Relaxed structures: P21/m Nb2Se3(10-1) on I23 Bi12GeO20(100)

3 cells of Nb2Se3(10-1) on 1 of Bi12GeO20(100), with [010] along [001]; the film is strained by +1.5% and −2.4% in the plane and +0.5% along its normal. The learned potential PET-MAD placed the film on the substrate, for up to three pairs of terminations. DFT then relaxed up to 6 Å on each side of the interface, with the rest of the substrate held and the rest of the film rigid, and the same atoms of each slab alone.

The interface (48 Bi, 4 Ge, 24 Nb, 80 O and 36 Se atoms), relaxed in r2SCAN+rVV10:
192
Lattice="10.1127 0 0 0 10.1127 0 0 0 44.8" pbc="T T F"
O 3.459 5.045 6.938
O 6.66 5.066 6.94
Bi 6.849 0.262 7.439
Bi 5 3.392 7.394
Bi 5.116 6.715 7.394
Bi 3.261 9.844 7.442
O 7.903 2.098 7.763
O 2.202 8.006 7.758
O 0.222 3.726 7.894
O 9.889 6.387 7.894
O 5.136 1.267 8.085
O 4.972 8.838 8.091
Bi 1.959 4.95 8.44
Bi 8.158 5.164 8.446
O 3.146 3.088 8.642
O 6.968 7.024 8.646
Bi 9.818 1.906 8.706
Bi 0.289 8.207 8.707
O 2.481 0.173 9.308
O 7.629 9.938 9.307
O 5.867 3.922 9.406
O 4.243 6.187 9.404
Bi 3.268 1.909 10.44
Bi 6.843 8.205 10.44
O 8.792 2.553 10.48
Ge 5.055 5.056 10.503
O 1.318 7.559 10.478
Bi 6.854 1.759 10.743
O 1.328 2.568 10.726
O 8.782 7.541 10.73
Bi 3.256 8.353 10.743
O 3.977 4.139 11.533
O 6.13 5.974 11.536
O 7.649 0.158 11.967
O 2.467 9.956 11.965
Bi 8.288 4.904 12.35
Bi 1.825 5.208 12.35
Bi 0.152 1.771 12.404
Bi 9.961 8.342 12.404
O 7.036 3.077 12.559
O 3.077 7.036 12.559
O 4.934 1.349 13.079
O 9.99 3.708 13.136
O 0.123 6.405 13.136
O 5.179 8.764 13.079
O 1.98 1.98 13.656
O 8.133 8.133 13.656
Bi 5.208 3.286 13.811
Bi 4.904 6.827 13.811
Bi 3.231 0.152 13.865
Bi 6.881 9.961 13.865
O 2.557 4.934 14.287
O 7.556 5.179 14.287
O 9.09 1.023 14.613
O 1.023 9.09 14.613
O 6.405 2.5 15.513
Bi 1.771 3.231 15.483
Bi 8.342 6.881 15.483
O 3.708 7.613 15.513
Ge 0 0 15.636
O 3.708 2.5 15.758
Bi 8.342 3.231 15.788
Bi 1.771 6.881 15.788
O 6.405 7.613 15.758
O 1.023 1.023 16.659
O 9.09 9.09 16.659
O 7.556 4.934 16.984
O 2.557 5.179 16.984
Bi 6.881 0.152 17.406
Bi 3.231 9.961 17.406
Bi 4.904 3.286 17.461
Bi 5.208 6.827 17.461
O 8.133 1.98 17.615
O 1.98 8.133 17.615
O 0.123 3.708 18.136
O 9.99 6.405 18.136
O 5.179 1.349 18.192
O 4.934 8.764 18.192
O 3.077 3.077 18.712
O 7.036 7.036 18.712
Bi 9.961 1.771 18.867
Bi 1.825 4.904 18.922
Bi 8.288 5.208 18.921
Bi 0.152 8.342 18.867
O 2.5 0.123 19.343
O 7.613 9.99 19.343
O 6.079 4.033 19.669
O 4.033 6.079 19.669
Bi 3.286 1.825 20.54
Bi 6.827 8.288 20.54
O 8.764 2.557 20.569
O 1.349 7.556 20.569
Ge 5.056 5.056 20.692
Bi 6.827 1.825 20.844
O 1.349 2.557 20.815
O 8.764 7.556 20.815
Bi 3.286 8.288 20.844
O 3.976 4.048 21.687
O 6.132 6.05 21.701
O 7.637 0.166 22.09
O 2.454 9.915 22.115
O 3.208 6.785 22.417
Bi 0.197 1.745 22.533
O 6.904 3.289 22.459
Bi 8.123 5 22.457
Bi 1.989 5.066 22.475
Bi 9.937 8.348 22.514
O 5.041 8.79 23.134
O 5.053 1.28 23.182
O 0.469 6.534 23.448
O 9.62 3.566 23.456
O 2.071 2.139 23.608
O 8.062 7.938 23.564
Bi 3.344 0.106 24.012
Bi 6.754 9.929 23.985
Bi 5.282 3.2 24.107
Bi 4.802 6.847 24.053
O 2.492 4.899 24.547
O 7.627 5.173 24.548
O 9.754 1.347 24.85
O 0.376 8.785 24.922
O 3.169 7.825 25.015
O 6.907 2.249 25.096
Bi 8.663 3.211 25.468
Bi 1.438 6.841 25.465
O 6.138 7.829 25.504
O 3.986 2.248 25.626
Bi 2.076 2.917 25.628
Bi 8.036 7.111 25.56
Ge 0.081 0.052 25.977
O 1.596 0.483 26.748
O 8.718 10.06 26.903
Se 5.265 5.17 28.19
Se 8.587 5.156 28.245
Se 1.903 5.098 28.258
Se 3.585 8.371 28.275
Se 0.238 8.216 28.401
Se 6.899 8.312 28.413
Se 6.91 2.074 28.738
Se 3.588 2.106 28.774
Se 0.143 2.171 28.777
Nb 8.641 0.129 28.987
Nb 1.817 0.208 28.954
Nb 5.234 0.15 29.141
Nb 1.967 7.002 29.967
Nb 5.186 7.01 29.959
Nb 8.608 6.996 30.007
Nb 0.15 4.509 30.104
Nb 3.637 4.505 30.089
Nb 6.91 4.474 30.104
Nb 0.199 1.208 31.173
Nb 3.56 1.225 31.209
Nb 6.929 1.218 31.211
Se 1.889 9.39 31.395
Se 8.622 9.389 31.434
Se 5.237 9.395 31.507
Se 0.224 6.409 31.777
Se 3.579 6.375 31.814
Se 6.908 6.385 31.782
Se 1.875 3.218 31.857
Se 5.249 3.22 31.89
Se 8.618 3.209 31.867
Se 0.191 1.038 34.184
Se 3.562 1.038 34.184
Se 6.933 1.038 34.184
Se 1.873 7.997 34.334
Se 5.244 7.997 34.334
Se 8.614 7.997 34.334
Se 0.191 5.008 34.56
Se 3.562 5.008 34.56
Se 6.933 5.008 34.56
Nb 1.877 3.076 34.827
Nb 5.248 3.076 34.827
Nb 8.619 3.076 34.827
Nb 1.874 9.889 36.004
Nb 5.245 9.889 36.004
Nb 8.616 9.889 36.004
Nb 0.186 7.442 36.156
Nb 3.557 7.442 36.156
Nb 6.928 7.442 36.156
Nb 0.185 4.117 36.888
Nb 3.556 4.117 36.888
Nb 6.927 4.117 36.888
Se 1.872 2.242 37.332
Se 5.243 2.242 37.332
Se 8.614 2.242 37.332
Se 1.877 6.008 37.723
Se 5.247 6.008 37.723
Se 8.618 6.008 37.723
Se 0.189 9.32 37.87
Se 3.559 9.32 37.87
Se 6.93 9.32 37.87

The strained slab of P21/m Nb2Se3(10-1) alone (24 Nb and 36 Se atoms), relaxed in r2SCAN+rVV10:
60
Lattice="10.1127 0 0 0 10.1127 0 0 0 23.04" pbc="T T F"
Se 5.034 9.441 6.738
Se 8.439 9.444 6.733
Se 1.678 9.465 6.706
Se 3.368 2.583 6.802
Se 6.735 2.588 6.803
Se 10.103 2.583 6.8
Se 0.001 6.354 7.239
Se 3.357 6.354 7.239
Se 6.736 6.361 7.242
Nb 1.679 4.443 7.67
Nb 5.048 4.456 7.673
Nb 8.424 4.456 7.673
Nb 1.677 1.218 8.438
Nb 5.065 1.228 8.433
Nb 8.408 1.228 8.432
Nb 0.05 8.785 8.596
Nb 3.302 8.784 8.594
Nb 6.742 8.811 8.561
Nb 3.367 5.516 9.735
Nb 6.735 5.523 9.74
Nb 10.102 5.516 9.735
Se 1.679 3.577 10.033
Se 5.052 3.581 10.036
Se 8.418 3.581 10.036
Se 3.369 0.599 10.24
Se 6.736 0.599 10.242
Se 10.101 0.599 10.243
Se 1.678 7.537 10.381
Se 5.047 7.539 10.362
Se 8.423 7.54 10.364
Se 3.364 5.364 12.691
Se 6.735 5.364 12.691
Se 10.106 5.364 12.691
Se 1.675 2.21 12.841
Se 5.045 2.21 12.841
Se 8.416 2.21 12.841
Se 3.364 9.333 13.067
Se 6.735 9.333 13.067
Se 10.105 9.333 13.067
Nb 1.679 7.401 13.333
Nb 5.05 7.401 13.333
Nb 8.421 7.401 13.333
Nb 1.676 4.102 14.511
Nb 5.047 4.102 14.511
Nb 8.418 4.102 14.511
Nb 3.359 1.655 14.663
Nb 6.729 1.655 14.663
Nb 10.1 1.655 14.663
Nb 3.358 8.442 15.395
Nb 6.729 8.442 15.395
Nb 10.1 8.442 15.395
Se 1.674 6.568 15.839
Se 5.045 6.568 15.839
Se 8.416 6.568 15.839
Se 1.678 0.221 16.23
Se 5.049 0.221 16.23
Se 8.42 0.221 16.23
Se 3.361 3.533 16.377
Se 6.732 3.533 16.377
Se 10.103 3.533 16.377

The interface (48 Bi, 4 Ge, 24 Nb, 80 O and 36 Se atoms), relaxed in r2SCAN+rVV10:
192
Lattice="10.1127 0 0 0 10.1127 0 0 0 44.8" pbc="T T F"
O 8.972 1.001 6.713
O 1.145 9.11 6.717
Bi 1.971 7.251 7.545
Ge 0.001 0 7.553
O 6.221 2.245 7.609
Bi 8.149 2.859 7.55
O 3.896 7.87 7.615
Bi 1.538 3.21 7.932
Bi 8.581 6.895 7.932
O 3.36 2.311 8.118
O 6.755 7.786 8.117
O 0.919 1.095 8.624
O 9.195 9.016 8.622
O 7.653 5.002 8.78
O 2.462 5.104 8.779
Bi 6.803 0.087 9.243
Bi 4.951 3.212 9.193
Bi 5.166 6.891 9.197
Bi 3.314 10.018 9.244
O 8.195 2.045 9.527
O 1.918 8.063 9.524
O 0.509 3.506 9.865
O 9.601 6.607 9.867
O 5.13 1.319 10.113
O 4.985 8.787 10.114
Bi 9.955 1.7 10.794
O 3.253 3.267 10.818
Bi 2.003 4.959 10.839
Bi 8.112 5.151 10.841
O 6.859 6.84 10.82
Bi 0.159 8.413 10.793
O 2.491 0.169 11.194
O 7.625 9.943 11.194
O 6.146 4.064 11.604
O 3.967 6.046 11.601
Bi 3.286 1.825 12.443
Bi 6.827 8.288 12.443
O 8.764 2.557 12.473
O 1.349 7.556 12.473
Ge 5.056 5.056 12.595
Bi 6.827 1.825 12.747
O 1.349 2.557 12.718
O 8.764 7.556 12.718
Bi 3.286 8.288 12.747
O 4.033 4.033 13.618
O 6.079 6.079 13.618
O 7.613 0.123 13.944
O 2.5 9.99 13.944
Bi 0.152 1.771 14.42
Bi 8.288 4.904 14.366
Bi 1.825 5.208 14.366
Bi 9.961 8.342 14.42
O 7.036 3.077 14.575
O 3.077 7.036 14.575
O 4.934 1.349 15.095
O 5.179 8.764 15.095
O 9.99 3.708 15.152
O 0.123 6.405 15.151
O 1.98 1.98 15.672
O 8.133 8.133 15.672
Bi 5.208 3.286 15.826
Bi 4.904 6.827 15.826
Bi 3.231 0.152 15.881
Bi 6.881 9.961 15.881
O 2.557 4.934 16.303
O 7.556 5.179 16.303
O 9.09 1.023 16.628
O 1.023 9.09 16.628
O 6.405 2.5 17.529
Bi 1.771 3.231 17.499
Bi 8.342 6.881 17.499
O 3.708 7.613 17.529
Ge 0 0 17.651
O 3.708 2.5 17.774
Bi 8.342 3.231 17.804
Bi 1.771 6.881 17.804
O 6.405 7.613 17.774
O 1.023 1.023 18.674
O 9.09 9.09 18.674
O 7.556 4.934 19
O 2.557 5.179 19
Bi 6.881 0.152 19.422
Bi 3.231 9.961 19.422
Bi 4.904 3.286 19.476
Bi 5.208 6.827 19.476
O 8.133 1.98 19.631
O 1.98 8.133 19.631
O 5.179 1.349 20.208
O 0.123 3.708 20.151
O 9.99 6.405 20.151
O 4.934 8.764 20.208
O 3.077 3.077 20.728
O 7.036 7.036 20.728
Bi 9.961 1.771 20.883
Bi 1.825 4.904 20.937
Bi 8.288 5.208 20.937
Bi 0.152 8.342 20.883
O 7.63 9.993 21.327
O 2.515 0.112 21.353
O 6.106 4.151 21.73
O 3.963 6.032 21.727
Bi 3.245 1.777 22.544
O 8.792 2.568 22.543
Bi 6.824 8.367 22.513
O 1.288 2.51 22.691
Ge 5.028 5.091 22.742
O 1.254 7.609 22.685
Bi 6.866 1.925 22.832
O 8.765 7.602 22.784
Bi 3.183 8.283 22.979
O 4.194 3.975 23.841
O 5.876 6.216 23.835
O 7.677 0.217 23.958
O 2.397 10.013 24.043
Bi 0.245 1.898 24.454
Bi 9.715 8.304 24.56
O 7.034 3.165 24.658
O 10.008 3.873 24.882
Bi 1.777 5.093 24.927
O 3.15 7.067 24.884
O 5.113 8.976 25.04
Bi 8.315 5.143 25.07
O 4.979 1.442 25.245
O 2.192 2.28 25.292
O 0.09 6.431 25.303
O 7.704 7.992 25.413
Bi 5.078 7.027 25.726
Bi 5.264 3.413 25.751
Bi 6.861 9.961 25.866
Bi 3.153 0.507 25.951
O 1.948 4.732 26.944
O 8.094 4.578 27.01
Se 0.001 2.325 28.29
Se 1.639 9.313 28.413
Se 5.062 9.27 28.443
Se 8.494 9.356 28.43
Se 3.438 2.496 28.476
Se 6.682 2.462 28.456
Nb 1.468 4.44 28.781
Nb 8.607 4.429 28.947
Se 10.102 6.47 28.883
Se 6.774 6.386 29.039
Se 3.384 6.335 29.057
Nb 5.117 4.479 29.368
Nb 1.717 1.157 30.054
Nb 5.075 1.15 30.103
Nb 8.409 1.177 30.067
Nb 0.005 8.774 30.339
Nb 3.308 8.801 30.3
Nb 6.815 8.807 30.299
Se 1.707 3.683 31.344
Nb 10.035 5.516 31.276
Se 8.408 3.595 31.449
Nb 3.566 5.514 31.465
Nb 6.622 5.522 31.451
Se 5.081 3.496 31.685
Se 3.357 0.63 31.927
Se 6.766 0.619 31.938
Se 0.013 0.68 31.903
Se 1.69 7.483 32.055
Se 8.428 7.516 32.079
Se 5.067 7.594 32.101
Se 0 5.36 34.342
Se 3.371 5.36 34.342
Se 6.742 5.36 34.342
Se 1.682 2.207 34.492
Se 5.053 2.207 34.492
Se 8.424 2.207 34.492
Se 0 9.329 34.718
Se 3.371 9.329 34.718
Se 6.742 9.329 34.718
Nb 1.686 7.397 34.985
Nb 5.057 7.397 34.985
Nb 8.428 7.397 34.985
Nb 1.683 4.098 36.163
Nb 5.054 4.098 36.163
Nb 8.425 4.098 36.163
Nb 3.366 1.651 36.314
Nb 6.737 1.651 36.314
Nb 10.107 1.651 36.314
Nb 3.365 8.438 37.046
Nb 6.736 8.438 37.046
Nb 10.107 8.438 37.046
Se 1.681 6.564 37.49
Se 5.052 6.564 37.49
Se 8.423 6.564 37.49
Se 1.685 0.217 37.881
Se 5.056 0.217 37.881
Se 8.427 0.217 37.881
Se 3.369 3.529 38.028
Se 6.739 3.529 38.028
Se 10.11 3.529 38.028
